Relaxed structures from a DFT study of La on Si's site in GeSi3 (P-4m2)

They can include metastable forms and reference structures, such as a clean host or a free molecule. Learned potentials proposed many of the starting structures, and made any amorphous part.

A periodic cell (Ge12LaSi35, charge -1), relaxed in r2SCAN:
48
Lattice="-3.8855 -7.7711 -5.4926 3.8855 -7.7711 5.4926 -7.7711 3.8855 5.4926" pbc="T T T"
Si -2.113 -5.822 -2.839
Si -1.941 -9.658 -2.741
Si -5.957 -5.805 -2.491
Si -1.955 -3.934 -1.453
Si -1.908 -11.593 -1.434
Si -1.932 -7.695 -1.43
Si -5.879 -7.774 -1.29
Si -5.859 -3.828 -1.312
Ge -3.821 -11.638 0.044
Ge -0.017 -7.76 0.026
Ge -3.857 -7.74 0.015
Ge -0.036 -3.93 0.038
Ge -3.845 -3.835 0
Ge -7.816 -7.775 0.084
Ge -7.776 -3.796 0.093
La -0.538 -14.132 0.679
Si -3.856 -9.677 1.423
Si -0.032 -9.723 1.356
Si 0.001 -5.857 1.438
Si -7.763 -5.789 1.42
Si -3.84 -5.77 1.388
Si -3.872 -1.938 1.448
Si -0.009 -1.932 1.44
Si -7.836 -1.885 1.502
Si -5.771 -5.731 2.713
Si -1.926 -9.706 2.774
Si -5.816 -9.632 2.751
Si -1.927 -5.808 2.792
Si 1.942 -5.819 2.785
Si -5.84 -1.893 2.767
Si -1.936 -1.904 2.804
Si 1.834 -7.869 3.962
Si -5.759 -7.656 4.018
Si -5.752 -11.57 4.073
Si -1.915 -7.758 4.12
Si -1.899 -3.864 4.129
Si -5.831 -3.831 4.104
Si -5.844 0.033 4.123
Ge -7.754 2.762 4.658
Ge -7.679 -7.61 5.362
Ge -3.868 -7.765 5.507
Ge -3.872 -3.86 5.5
Ge 0.031 -7.771 5.553
Si -3.884 -5.809 6.875
Si -3.898 -1.942 6.943
Si 0.011 -5.816 6.967
Si -5.867 -5.911 8.155
Si -1.964 -5.79 8.262

A periodic cell (Ge12LaSi35, charge +2, atomic moments summing to 0.5 μB), relaxed in r2SCAN:
48
Lattice="-3.8855 -7.7711 -5.4926 3.8855 -7.7711 5.4926 -7.7711 3.8855 5.4926" pbc="T T T"
Si -2.056 -5.838 -2.726
Si -5.786 -5.845 -2.613
Si -1.99 -11.596 -1.452
Si -1.94 -7.749 -1.386
Si -1.944 -3.929 -1.385
Si -5.789 -7.792 -1.326
Si -5.795 -3.893 -1.334
Ge -7.756 -7.789 0.031
Ge 0.01 -3.939 0.026
Ge -3.855 -11.653 0.071
Ge -3.848 -7.789 0.06
Ge -7.747 -3.881 0.069
Ge -3.847 -3.876 0.052
La -0.094 -13.681 0.31
Si -7.735 -5.846 1.405
Si -3.829 -5.828 1.414
Si -3.858 -9.713 1.471
Si -0.015 -9.636 1.521
Si -0.001 -5.847 1.461
Si -7.821 -1.954 1.488
Si -3.873 -1.969 1.47
Si -0.009 -2.023 1.528
Si -9.678 -5.776 2.728
Si -5.779 -5.798 2.724
Si -5.848 -9.726 2.777
Si -1.951 -9.723 2.838
Si -1.928 -5.839 2.811
Si -5.829 -1.952 2.789
Si -1.954 -1.952 2.831
Si 1.872 -7.875 4.018
Si -5.725 -11.732 4.051
Si -1.917 -7.777 4.149
Si -5.737 -7.731 4.065
Si -5.807 -3.894 4.113
Si -1.909 -3.9 4.144
Si -5.805 -0.02 4.121
Ge -7.758 3.045 5.044
Ge -7.751 -7.073 5.15
Ge -3.867 -3.905 5.518
Ge -7.759 -3.848 5.507
Ge -3.859 -7.804 5.557
Ge 0.035 -7.821 5.555
Si 0.112 -5.86 6.913
Si -3.851 -5.846 6.894
Si -3.875 -1.962 6.907
Si -5.801 -5.914 8.209
Si -1.878 -5.891 8.215
Si -5.785 -1.962 8.276

A periodic cell (Ge12LaSi35, charge -2, atomic moments summing to 0.3 μB), relaxed in r2SCAN:
48
Lattice="-3.8855 -7.7711 -5.4926 3.8855 -7.7711 5.4926 -7.7711 3.8855 5.4926" pbc="T T T"
Si -2.013 -5.837 -2.784
Si -5.761 -5.881 -2.714
Si -2.053 -11.691 -1.475
Si -5.823 -7.775 -1.353
Si -1.894 -7.735 -1.392
Si -5.82 -3.949 -1.368
Si -1.878 -3.947 -1.388
Ge -3.84 -7.768 0.014
Ge -3.83 -3.884 0.006
Ge -7.744 -7.783 0.076
Ge -0.003 -7.797 0.118
Ge -7.715 -3.87 0.095
Ge 0.01 -3.909 0.131
La -0.129 -13.589 0.373
Si -3.836 -9.722 1.416
Si -3.832 -5.82 1.408
Si -0.001 -9.817 1.47
Si -0.011 -5.861 1.488
Si -7.731 -5.835 1.461
Si -7.753 -1.952 1.535
Si -3.847 -1.978 1.464
Si 0.025 -1.895 1.494
Si -1.931 -9.763 2.815
Si 1.954 -9.791 2.765
Si -5.783 -9.715 2.758
Si -1.936 -5.857 2.822
Si 1.951 -5.87 2.772
Si -9.667 -5.811 2.797
Si -5.754 -5.806 2.767
Si -5.783 -1.929 2.82
Si -1.914 -1.945 2.815
Si -5.69 -7.771 4.048
Si 1.824 -7.834 4.027
Si -5.733 -11.621 4.111
Si -1.925 -7.814 4.147
Si -5.842 -3.884 4.148
Si -1.942 -3.905 4.129
Si -5.822 0.004 4.176
Ge -7.784 -6.848 4.786
Ge -7.789 2.923 4.816
Ge -3.881 -3.906 5.534
Ge -3.836 -7.804 5.591
Ge 0.01 -7.798 5.584
Ge 0.002 -3.94 5.569
Si -3.873 -5.831 6.948
Si -3.874 -1.97 6.947
Si 0.021 -5.878 6.997
Si -1.938 -5.829 8.308

A periodic cell (Ge24LaSi71, charge -1), relaxed in r2SCAN:
96
Lattice="7.7711 0 -10.9852 3.8855 11.6566 -5.4926 7.7711 3.8855 10.9852" pbc="T T T"
Si 9.743 9.742 -13.748
Si 9.719 7.808 -12.408
Si 9.67 11.622 -12.332
Si 13.639 11.628 -12.34
Ge 11.655 7.798 -10.999
Ge 11.656 11.667 -10.988
Ge 7.767 0.24 -10.887
La 7.75 3.005 -9.669
Si 11.638 5.855 -9.592
Si 7.759 6.064 -9.574
Si 11.66 9.73 -9.58
Si 15.542 13.626 -9.585
Si 7.751 9.842 -9.522
Si 9.893 1.853 -8.179
Si 9.707 5.833 -8.241
Si 5.819 9.744 -8.209
Si 9.719 9.741 -8.23
Si 13.601 9.735 -8.233
Si 9.75 3.848 -6.909
Si 5.782 3.851 -6.904
Si 5.824 7.794 -6.892
Si 9.708 7.785 -6.894
Si 13.591 7.794 -6.892
Si 5.776 11.672 -6.855
Si 9.709 11.689 -6.903
Si 13.601 11.684 -6.899
Ge 3.863 0.071 -5.452
Ge 7.768 3.88 -5.53
Ge 11.668 3.923 -5.489
Ge 3.874 3.97 -5.475
Ge 7.768 7.791 -5.49
Ge 11.649 7.802 -5.489
Ge 3.894 7.869 -5.491
Ge 7.766 11.679 -5.502
Ge 11.649 11.707 -5.513
Ge 15.545 11.677 -5.495
Si 3.879 2.021 -4.086
Si 7.77 1.956 -4.098
Si 7.78 5.831 -4.111
Si 3.904 5.927 -4.106
Si 11.672 5.858 -4.084
Si 7.77 9.739 -4.089
Si 15.54 9.736 -4.087
Si 3.896 9.85 -4.129
Si 11.631 9.77 -4.122
Si 11.705 13.636 -4.098
Si 15.564 13.625 -4.092
Si 5.823 1.971 -2.757
Si 9.711 1.968 -2.753
Si 9.721 5.843 -2.757
Si 1.968 5.856 -2.763
Si 5.84 5.853 -2.76
Si 5.82 9.739 -2.76
Si 13.571 9.742 -2.768
Si 13.625 13.637 -2.751
Si 1.945 1.931 -2.742
Si 13.599 5.819 -2.734
Si 9.712 9.74 -2.75
Si 9.789 13.616 -2.748
Si 2.005 3.884 -1.439
Si 5.828 3.909 -1.413
Si 9.719 3.907 -1.406
Si 13.645 3.897 -1.369
Si 5.83 7.797 -1.419
Si 9.708 7.787 -1.411
Si 13.531 7.776 -1.436
Si 9.723 11.677 -1.396
Si 13.595 11.694 -1.415
Ge 15.541 8.982 -0.849
Ge 3.904 3.888 0.025
Ge 7.77 3.92 -0.008
Ge 11.663 3.908 -0.009
Ge 7.765 7.805 -0.002
Ge 11.631 7.768 0.031
Ge 7.794 11.658 0.037
Ge 11.663 11.69 0.006
Ge 15.543 11.868 -0.012
Si 3.978 1.941 1.428
Si 11.558 5.82 1.436
Si 7.719 5.859 1.397
Si 7.79 9.726 1.432
Si 11.651 9.737 1.399
Si 11.651 13.626 1.421
Si 5.795 5.853 2.747
Si 13.402 5.73 2.828
Si 9.632 5.85 2.754
Si 9.725 9.733 2.768
Si 13.582 9.723 2.752
Si 9.701 13.634 2.755
Si 5.835 3.905 4.086
Si 9.709 3.913 4.1
Si 9.712 7.793 4.097
Si 9.721 11.69 4.092
Ge 7.769 3.912 5.505
Ge 7.767 7.798 5.493
Si 7.77 5.857 6.905

A periodic cell (Ge24LaSi71, charge +1), relaxed in r2SCAN:
96
Lattice="7.7711 0 -10.9852 3.8855 11.6566 -5.4926 7.7711 3.8855 10.9852" pbc="T T T"
Si 9.722 7.773 -12.375
Si 9.707 11.699 -12.388
Si 13.592 11.692 -12.425
Ge 7.773 7.847 -10.981
Ge 11.67 7.778 -10.981
Ge 11.66 11.661 -11.003
La 7.704 1.954 -10.603
Si 11.655 5.835 -9.586
Si 11.668 9.727 -9.591
Si 7.8 9.763 -9.582
Si 15.508 13.577 -9.628
Si 7.767 5.983 -9.461
Si 5.876 1.944 -8.261
Si 9.657 1.951 -8.298
Si 9.746 5.832 -8.204
Si 9.735 9.719 -8.237
Si 13.605 9.717 -8.246
Si 5.822 3.845 -6.894
Si 9.714 3.856 -6.915
Si 5.839 7.771 -6.888
Si 9.726 7.781 -6.879
Si 13.602 7.773 -6.908
Si 5.895 11.607 -6.934
Si 9.713 11.664 -6.905
Si 13.598 11.66 -6.909
Ge 3.886 0.022 -5.491
Ge 7.774 3.884 -5.506
Ge 11.654 3.886 -5.503
Ge 7.779 7.763 -5.485
Ge 11.677 7.771 -5.484
Ge 7.795 11.668 -5.461
Ge 11.655 11.683 -5.511
Ge 15.537 11.662 -5.503
Si 3.887 1.943 -4.07
Si 7.767 1.944 -4.103
Si 3.912 5.788 -4.095
Si 7.79 5.815 -4.092
Si 11.657 5.822 -4.081
Si 7.777 9.705 -4.091
Si 11.629 9.739 -4.128
Si 15.546 9.714 -4.112
Si 11.679 13.607 -4.091
Si 15.549 13.593 -4.089
Si 3.881 9.56 -3.971
Si 9.707 1.943 -2.757
Si 13.631 5.831 -2.756
Si 13.577 9.77 -2.814
Si 9.741 13.601 -2.759
Si 5.833 1.949 -2.745
Si 5.848 5.827 -2.749
Si 9.724 5.829 -2.734
Si 5.86 9.712 -2.721
Si 9.717 9.722 -2.747
Si 13.612 13.609 -2.746
Si 17.452 13.613 -2.704
Si 13.528 3.824 -1.471
Si 13.533 7.839 -1.472
Si 2.018 3.934 -1.444
Si 5.84 3.889 -1.405
Si 9.722 3.881 -1.405
Si 5.844 7.763 -1.397
Si 9.725 7.776 -1.405
Si 9.71 11.664 -1.412
Si 13.598 11.668 -1.405
Ge 15.547 8.538 -0.391
Ge 3.916 3.872 0.031
Ge 7.78 3.89 0.003
Ge 11.649 3.897 0.03
Ge 7.785 7.773 0.006
Ge 11.653 7.763 0.031
Ge 7.752 11.637 -0.033
Ge 11.652 11.653 -0.01
Si 7.759 5.831 1.4
Si 7.774 9.716 1.398
Si 11.657 9.721 1.405
Si 11.655 13.6 1.381
Si 3.882 1.942 1.456
Si 11.67 5.829 1.458
Si 5.823 5.826 2.743
Si 9.693 5.831 2.736
Si 9.712 9.709 2.742
Si 9.683 13.55 2.677
Si 13.614 13.562 2.7
Si 13.563 9.698 2.787
Si 5.825 3.883 4.081
Si 9.723 3.897 4.084
Si 9.72 7.767 4.081
Si 9.708 11.649 4.083
Ge 11.65 14.796 5.119
Ge 7.772 3.883 5.473
Ge 7.775 7.775 5.474
Ge 11.653 7.75 5.494
Ge 11.657 11.591 5.485
Si 7.777 5.828 6.869
Si 9.686 5.829 8.244
Si 9.731 9.754 8.194

A periodic cell (Ge24LaSi71, atomic moments summing to 0.5 μB), relaxed in r2SCAN:
96
Lattice="7.7711 0 -10.9852 3.8855 11.6566 -5.4926 7.7711 3.8855 10.9852" pbc="T T T"
Si 9.697 9.722 -13.702
Si 9.725 7.76 -12.392
Si 9.706 11.688 -12.394
Si 13.6 11.68 -12.427
Ge 7.791 7.827 -10.979
Ge 11.669 7.774 -10.994
Ge 11.664 11.657 -11.009
La 7.728 1.9 -10.589
Si 11.655 5.834 -9.591
Si 11.67 9.721 -9.598
Si 7.81 9.755 -9.607
Si 15.518 13.569 -9.636
Si 7.769 5.938 -9.496
Si 5.864 1.942 -8.256
Si 9.682 1.941 -8.292
Si 5.871 9.691 -8.285
Si 13.61 9.715 -8.252
Si 9.737 5.82 -8.22
Si 9.733 9.722 -8.249
Si 5.915 11.624 -6.957
Si 5.827 3.855 -6.904
Si 9.722 3.851 -6.921
Si 5.836 7.778 -6.897
Si 9.722 7.776 -6.903
Si 13.602 7.772 -6.91
Si 9.716 11.668 -6.917
Si 13.607 11.658 -6.912
Ge 3.89 0.024 -5.497
Ge 7.781 3.88 -5.513
Ge 11.655 3.882 -5.507
Ge 3.897 7.716 -5.488
Ge 7.781 7.762 -5.5
Ge 11.665 7.777 -5.502
Ge 7.801 11.666 -5.47
Ge 11.656 11.68 -5.525
Ge 15.547 11.652 -5.503
Si 3.892 1.947 -4.089
Si 7.777 1.94 -4.107
Si 3.921 5.786 -4.112
Si 7.781 5.816 -4.102
Si 11.654 5.827 -4.101
Si 7.775 9.701 -4.098
Si 11.635 9.743 -4.136
Si 15.55 9.709 -4.098
Si 11.683 13.6 -4.097
Si 15.555 13.59 -4.093
Si 3.883 9.613 -4.012
Si 5.836 1.949 -2.76
Si 9.718 1.94 -2.764
Si 1.981 5.845 -2.793
Si 5.844 5.821 -2.753
Si 9.721 5.828 -2.752
Si 13.616 5.833 -2.774
Si 9.72 9.718 -2.759
Si 13.574 9.75 -2.802
Si 9.749 13.598 -2.756
Si 5.849 9.716 -2.738
Si 13.616 13.598 -2.749
Si 13.516 3.847 -1.483
Si 2.022 3.917 -1.46
Si 13.525 7.815 -1.477
Si 5.839 3.882 -1.409
Si 9.724 3.882 -1.416
Si 5.84 7.765 -1.411
Si 9.723 7.772 -1.415
Si 9.719 11.656 -1.413
Si 13.613 11.657 -1.402
Ge 15.544 8.551 -0.473
Ge 3.912 3.872 0.023
Ge 7.783 3.882 -0.008
Ge 11.645 3.898 0.025
Ge 7.781 7.77 -0.006
Ge 11.647 7.758 0.024
Ge 7.756 11.631 -0.038
Ge 11.662 11.66 -0.009
Si 3.9 1.94 1.447
Si 7.76 5.825 1.39
Si 7.781 9.712 1.393
Si 11.66 9.721 1.399
Si 11.665 13.599 1.399
Si 11.66 5.828 1.456
Si 5.824 5.827 2.736
Si 9.688 5.826 2.737
Si 9.717 9.712 2.743
Si 9.682 13.565 2.688
Si 13.576 9.705 2.774
Si 5.831 3.884 4.079
Si 9.722 3.888 4.082
Si 9.722 7.766 4.08
Si 9.723 11.654 4.085
Ge 11.656 14.685 4.948
Ge 7.775 3.873 5.476
Ge 7.776 7.779 5.474
Ge 11.662 7.75 5.482
Si 7.776 5.827 6.862
Si 9.7 5.83 8.223

A periodic cell (Ge24LaSi71, charge -1), relaxed in r2SCAN:
96
Lattice="7.7711 0 -10.9852 3.8855 11.6566 -5.4926 7.7711 3.8855 10.9852" pbc="T T T"
Si 9.705 7.796 -12.388
Si 13.584 11.683 -12.44
Si 9.662 11.678 -12.335
Ge 7.855 3.993 -10.971
Ge 11.654 7.774 -10.993
Ge 11.658 11.655 -11
La 7.267 1.313 -10.265
Si 15.483 13.566 -9.662
Si 11.632 5.83 -9.592
Si 7.76 5.894 -9.589
Si 7.767 9.7 -9.591
Si 11.659 9.721 -9.589
Si 9.591 1.909 -8.359
Si 5.837 9.714 -8.251
Si 9.712 9.702 -8.254
Si 13.602 9.709 -8.252
Si 9.691 5.818 -8.25
Si 5.699 2.007 -8.041
Si 9.674 3.831 -6.969
Si 5.82 7.777 -6.886
Si 9.709 7.763 -6.908
Si 13.59 7.769 -6.907
Si 9.701 11.65 -6.905
Si 5.884 11.698 -6.942
Si 13.594 11.659 -6.91
Si 5.788 3.957 -6.831
Ge 7.776 3.888 -5.5
Ge 11.605 3.877 -5.537
Ge 3.879 7.683 -5.467
Ge 7.771 7.758 -5.497
Ge 11.646 7.771 -5.511
Ge 7.774 11.677 -5.476
Ge 11.649 11.652 -5.509
Ge 15.541 11.65 -5.513
Si 3.875 1.946 -4.095
Si 7.757 1.945 -4.094
Si 7.785 5.824 -4.084
Si 11.647 5.827 -4.11
Si 3.88 9.66 -4.072
Si 7.765 9.711 -4.1
Si 11.65 9.714 -4.104
Si 15.539 9.721 -4.099
Si 11.654 13.594 -4.095
Si 15.544 13.59 -4.095
Si 3.878 5.786 -4.039
Si 5.816 1.937 -2.753
Si 9.705 1.94 -2.762
Si 13.59 5.854 -2.762
Si 5.826 9.711 -2.751
Si 9.711 9.706 -2.755
Si 13.59 9.707 -2.766
Si 17.481 9.756 -2.758
Si 13.595 13.593 -2.76
Si 5.84 5.81 -2.739
Si 9.726 5.83 -2.74
Si 17.472 13.631 -2.735
Si 13.472 3.819 -1.565
Si 5.828 3.877 -1.398
Si 9.724 3.887 -1.4
Si 1.948 3.96 -1.427
Si 5.828 7.769 -1.411
Si 9.731 7.771 -1.393
Si 13.649 7.804 -1.383
Si 9.701 11.654 -1.417
Si 13.597 11.652 -1.421
Ge 3.88 3.876 -0.004
Ge 7.775 3.875 -0.004
Ge 11.657 3.897 0.025
Ge 7.772 7.755 -0.007
Ge 11.683 7.769 0.011
Ge 7.733 11.616 -0.048
Ge 11.65 11.654 -0.024
Ge 15.535 11.681 -0.023
Ge 15.503 15.522 0.03
Si 3.849 1.954 1.436
Si 7.737 5.82 1.403
Si 7.771 9.705 1.39
Si 11.655 9.724 1.4
Si 11.653 13.596 1.383
Si 11.637 5.853 1.471
Si 9.653 13.519 2.643
Si 5.821 1.94 2.728
Si 5.796 5.821 2.737
Si 9.667 5.81 2.741
Si 9.707 9.685 2.737
Si 13.595 9.736 2.746
Si 5.802 3.88 4.08
Si 9.698 3.876 4.089
Si 9.71 7.755 4.091
Si 9.715 11.63 4.076
Ge 11.647 14.366 4.619
Ge 7.748 3.879 5.477
Ge 7.761 7.772 5.482
Ge 11.629 7.776 5.523
Si 7.764 5.83 6.884
Si 9.705 5.883 8.233

A periodic cell (Ge24LaSi71, charge -1), relaxed in r2SCAN:
96
Lattice="7.7711 0 -10.9852 3.8855 11.6566 -5.4926 7.7711 3.8855 10.9852" pbc="T T T"
Si 9.691 7.754 -12.388
Si 9.663 11.711 -12.406
Si 13.626 11.707 -12.414
Ge 11.635 7.767 -10.994
Ge 11.645 11.682 -11.031
Ge 7.765 3.656 -10.875
La 7.792 0.89 -9.634
Si 7.757 5.715 -9.612
Si 11.623 5.824 -9.589
Si 7.772 9.634 -9.618
Si 11.648 9.732 -9.613
Si 15.514 13.574 -9.62
Si 9.681 5.821 -8.253
Si 5.85 9.704 -8.259
Si 9.705 9.712 -8.266
Si 13.587 9.711 -8.261
Si 13.59 13.588 -8.255
Si 9.903 2.064 -8.17
Si 5.825 7.751 -6.916
Si 9.704 7.773 -6.923
Si 13.578 7.771 -6.905
Si 5.87 11.672 -6.936
Si 9.702 11.654 -6.906
Si 13.592 11.65 -6.906
Si 5.772 3.919 -6.85
Si 9.744 3.941 -6.841
Ge 7.756 3.885 -5.5
Ge 11.664 3.909 -5.454
Ge 7.764 7.758 -5.515
Ge 11.636 7.765 -5.508
Ge 11.65 11.644 -5.505
Ge 15.537 11.635 -5.5
Ge 7.772 11.673 -5.475
Si 3.87 1.882 -4.094
Si 7.757 1.947 -4.095
Si 7.763 5.828 -4.092
Si 11.671 5.851 -4.065
Si 3.869 9.477 -4.077
Si 7.762 9.705 -4.109
Si 11.643 9.706 -4.097
Si 15.523 9.709 -4.074
Si 11.706 13.587 -4.092
Si 15.55 13.59 -4.102
Si 3.85 5.709 -4.03
Si 5.811 1.935 -2.758
Si 9.71 5.829 -2.751
Si 5.824 9.717 -2.761
Si 9.699 9.704 -2.758
Si 9.785 13.596 -2.753
Si 5.821 5.815 -2.747
Si 13.595 5.874 -2.727
Si 13.576 9.69 -2.738
Si 17.459 9.686 -2.719
Si 13.626 13.58 -2.747
Si 17.471 13.591 -2.739
Si 1.883 3.881 -1.36
Si 5.821 3.881 -1.404
Si 9.705 3.882 -1.412
Si 13.513 3.909 -1.438
Si 5.806 7.774 -1.408
Si 9.699 7.77 -1.402
Si 13.595 11.637 -1.405
Si 9.717 11.651 -1.416
Si 13.643 7.782 -1.35
Ge 3.872 3.882 -0.014
Ge 7.766 3.866 -0.005
Ge 11.62 3.907 0.028
Ge 7.748 7.755 -0.009
Ge 11.646 7.769 -0.011
Ge 7.771 11.619 -0.02
Ge 15.535 11.564 -0.009
Ge 11.649 11.653 -0.003
Ge 15.52 15.475 -0.008
Si 3.973 1.968 1.424
Si 7.707 5.815 1.399
Si 11.545 5.858 1.434
Si 7.766 9.694 1.399
Si 11.644 9.709 1.406
Si 11.644 13.601 1.407
Si 5.78 5.821 2.74
Si 9.698 9.687 2.746
Si 13.598 9.696 2.734
Si 9.674 13.59 2.726
Si 9.619 5.815 2.752
Si 13.416 5.937 2.791
Si 5.815 3.884 4.093
Si 9.696 3.872 4.082
Si 9.689 7.755 4.104
Si 9.7 11.636 4.077
Ge 11.631 14.361 4.669
Ge 7.759 3.876 5.487
Ge 11.622 7.706 5.523
Ge 7.743 7.767 5.498
Ge 11.648 11.455 5.473
Si 7.76 5.823 6.902
Si 9.707 5.853 8.241

A periodic cell (Ge12LaSi35, charge -1), relaxed in r2SCAN:
48
Lattice="-3.8855 -7.7711 -5.4926 3.8855 -7.7711 5.4926 -7.7711 3.8855 5.4926" pbc="T T T"
Si -2 -5.84 -2.768
Si -5.771 -5.86 -2.716
Si -2.051 -11.685 -1.462
Si -5.821 -7.767 -1.355
Si -1.888 -7.741 -1.384
Si -5.823 -3.938 -1.363
Si -1.886 -3.945 -1.381
Ge -3.842 -7.77 0.014
Ge -3.838 -3.884 0.003
Ge -3.891 -11.703 0.078
Ge -7.757 -7.779 0.052
Ge 0.003 -7.793 0.118
Ge -7.72 -3.875 0.092
Ge -0.001 -3.916 0.125
La -0.073 -13.603 0.39
Si -3.832 -9.716 1.417
Si -3.837 -5.815 1.404
Si 0.011 -9.806 1.484
Si -0.008 -5.857 1.488
Si -7.735 -5.842 1.451
Si -7.752 -1.96 1.531
Si -3.842 -1.978 1.454
Si 0.032 -1.918 1.502
Si -5.79 -9.716 2.748
Si -1.933 -9.761 2.815
Si 1.959 -9.784 2.78
Si -1.941 -5.851 2.818
Si 1.953 -5.87 2.776
Si -9.666 -5.814 2.799
Si -5.764 -5.81 2.766
Si -5.783 -1.943 2.814
Si -1.915 -1.942 2.815
Si -5.711 -11.648 4.077
Si -5.719 -7.767 4.064
Si -1.936 -7.805 4.143
Si 1.85 -7.826 4.054
Si -1.935 -3.9 4.138
Si -5.837 -3.888 4.152
Si -5.837 -0.001 4.166
Ge -7.796 -6.835 4.806
Ge -7.767 2.924 4.845
Ge -3.881 -3.907 5.533
Ge -3.853 -7.815 5.586
Ge 0.003 -7.795 5.57
Si -3.878 -5.837 6.935
Si -3.873 -1.958 6.928
Si 0.019 -5.87 6.986
Si -1.943 -5.847 8.288

A periodic cell (Ge24LaSi71, charge +1), relaxed in r2SCAN:
96
Lattice="7.7711 0 -10.9852 3.8855 11.6566 -5.4926 7.7711 3.8855 10.9852" pbc="T T T"
Si 9.713 7.772 -12.373
Si 9.705 11.696 -12.384
Si 13.59 11.694 -12.422
Ge 7.77 7.842 -10.985
Ge 11.664 7.774 -10.986
Ge 11.658 11.66 -11.002
La 7.701 1.887 -10.606
Si 11.655 5.837 -9.584
Si 11.665 9.726 -9.591
Si 7.8 9.76 -9.59
Si 15.508 13.577 -9.631
Si 7.76 5.993 -9.463
Si 5.877 1.935 -8.263
Si 9.656 1.944 -8.306
Si 13.593 13.593 -8.252
Si 9.74 5.821 -8.214
Si 9.732 9.711 -8.239
Si 13.603 9.711 -8.25
Si 5.824 3.847 -6.896
Si 9.71 3.852 -6.916
Si 5.826 7.772 -6.879
Si 9.725 7.772 -6.886
Si 13.599 7.771 -6.907
Si 5.904 11.599 -6.949
Si 9.709 11.66 -6.901
Si 13.597 11.657 -6.908
Ge 7.773 3.881 -5.506
Ge 11.649 3.883 -5.507
Ge 7.778 7.761 -5.492
Ge 11.672 7.77 -5.488
Ge 7.79 11.667 -5.462
Ge 11.656 11.672 -5.509
Ge 15.536 11.658 -5.504
Si 3.889 1.946 -4.085
Si 7.764 1.945 -4.098
Si 3.902 5.779 -4.089
Si 7.784 5.819 -4.094
Si 11.66 5.824 -4.081
Si 7.78 9.704 -4.093
Si 11.637 9.733 -4.119
Si 15.543 9.716 -4.109
Si 11.675 13.606 -4.092
Si 15.549 13.594 -4.09
Si 3.879 9.585 -3.959
Si 13.585 9.764 -2.801
Si 9.741 13.594 -2.756
Si 13.61 13.606 -2.753
Si 5.827 1.942 -2.747
Si 5.843 5.819 -2.749
Si 9.722 5.825 -2.741
Si 13.632 5.826 -2.75
Si 5.865 9.715 -2.722
Si 9.72 9.712 -2.749
Si 17.448 13.611 -2.702
Si 13.523 3.81 -1.479
Si 13.543 7.833 -1.456
Si 2.021 3.921 -1.443
Si 5.84 3.884 -1.404
Si 9.722 3.881 -1.409
Si 5.838 7.765 -1.399
Si 9.725 7.771 -1.401
Si 9.71 11.658 -1.411
Si 13.598 11.672 -1.403
Ge 15.562 8.478 -0.346
Ge 3.916 3.87 0.029
Ge 7.781 3.886 -0.001
Ge 11.649 3.893 0.024
Ge 7.78 7.763 0.001
Ge 11.653 7.763 0.031
Ge 7.751 11.635 -0.036
Ge 11.651 11.647 -0.013
Si 7.762 5.829 1.403
Si 7.769 9.715 1.392
Si 11.653 9.724 1.408
Si 11.655 13.596 1.379
Si 3.884 1.946 1.457
Si 11.673 5.829 1.454
Si 5.823 5.821 2.741
Si 9.697 5.823 2.732
Si 9.705 9.697 2.738
Si 9.68 13.535 2.671
Si 13.618 13.55 2.694
Si 13.559 9.699 2.79
Si 5.822 3.881 4.083
Si 9.717 3.894 4.084
Si 9.715 7.76 4.083
Si 9.704 11.639 4.082
Ge 11.655 14.721 5.054
Ge 7.77 3.879 5.474
Ge 11.657 3.9 5.483
Ge 7.771 7.773 5.475
Ge 11.655 7.75 5.48
Ge 11.642 11.609 5.502
Si 7.775 5.829 6.87
Si 9.694 5.823 8.228
Si 9.723 9.748 8.198

A periodic cell (Ge12LaSi35, charge +1), relaxed in r2SCAN:
48
Lattice="-3.8855 -7.7711 -5.4926 3.8855 -7.7711 5.4926 -7.7711 3.8855 5.4926" pbc="T T T"
Si -2.035 -5.818 -2.789
Si -6.578 -5.951 -2.151
Si -1.982 -11.647 -1.505
Si -1.927 -7.736 -1.444
Si -1.913 -3.928 -1.427
Si -5.813 -7.95 -1.318
Si -5.899 -3.875 -1.281
Ge -0.012 -15.468 0.03
Ge -3.866 -11.678 0.01
Ge -3.828 -7.794 0.005
Ge -3.845 -3.897 -0.017
Ge -0.007 -3.869 0.018
Ge -7.862 -3.839 0.076
Si 0.005 -1.902 1.346
La -0.775 -12.967 1.415
Si -3.89 -9.738 1.394
Si 0.01 -9.678 1.388
Si -7.763 -5.837 1.393
Si -3.835 -5.831 1.359
Si 0.007 -5.815 1.394
Si -3.895 -1.986 1.417
Si -7.826 -1.92 1.473
Si -5.838 -9.774 2.723
Si -1.954 -9.776 2.731
Si -1.922 -5.889 2.746
Si -9.734 -5.781 2.703
Si -5.771 -5.808 2.678
Si -1.918 -2.012 2.712
Si 1.929 -5.893 2.757
Si -5.84 -1.955 2.751
Si -5.655 -7.786 3.955
Si -5.877 -11.68 4.106
Si -1.914 -7.827 4.098
Si 1.97 -7.835 4.08
Si -5.813 -3.901 4.073
Si -1.928 -3.944 4.072
Si -5.848 -0.029 4.093
Ge -7.656 -7.217 4.98
Ge -3.851 -7.791 5.521
Ge 0.04 -7.841 5.495
Ge -3.875 -3.895 5.481
Ge -7.773 -3.844 5.464
Ge -3.916 -0.049 5.527
Si -0.125 -5.892 6.888
Si -3.923 -5.83 6.867
Si -3.916 -1.993 6.92
Si -5.833 -5.868 8.222
Si -2.019 -5.846 8.258
